Relaxed crystal structures

W32C15O (C2), no spin, relaxed in r2SCAN:
{"group": "I2", "cell": {"a": 9.437, "b": 12.176, "c": 10.408, "beta": 89.98}, "sites": [["W", "4c", 0.1217, 0.062, 0.4163], ["W", "4c", 0.6211, 0.0616, 0.4146], ["W", "4c", 0.1206, 0.0585, 0.9116], ["W", "4c", 0.6219, 0.061, 0.9175], ["W", "4c", 0.1283, 0.1837, 0.1746], ["W", "4c", 0.6295, 0.1897, 0.1643], ["W", "4c", 0.1283, 0.1887, 0.6659], ["W", "4c", 0.6269, 0.1881, 0.6673], ["W", "4c", 0.1226, 0.4373, 0.166], ["W", "4c", 0.6228, 0.4368, 0.1671], ["W", "4c", 0.1227, 0.4375, 0.6672], ["W", "4c", 0.6231, 0.438, 0.6656], ["W", "4c", 0.1281, 0.3113, 0.414], ["W", "4c", 0.6272, 0.3125, 0.4163], ["W", "4c", 0.1278, 0.3202, 0.9171], ["W", "4c", 0.6278, 0.3108, 0.9155], ["O", "2a", 0, 0.1882, 0], ["C", "2a", 0, 0.6896, 0], ["C", "2b", 0, 0.19, 0.5], ["C", "2b", 0, 0.6893, 0.5], ["C", "4c", -0.001, 0.3102, 0.2498], ["C", "4c", 0.4998, 0.3107, 0.2498], ["C", "4c", 0.252, 0.4406, 0.0002], ["C", "4c", 0.25, 0.44, 0.5009], ["C", "4c", 0.2519, 0.0603, 0.2503], ["C", "4c", 0.25, 0.0611, 0.7508]]}
